Relaxed crystal structures

La2PS (R-3m), relaxed in r2SCAN+rVV10:
{"group": "R-3m", "cell": {"a": 4.217, "c": 20.619}, "sites": [["La", "6c", 0, 0, 0.2517], ["P", "3a", 0, 0, 0], ["S", "3b", 0, 0, 0.5]]}
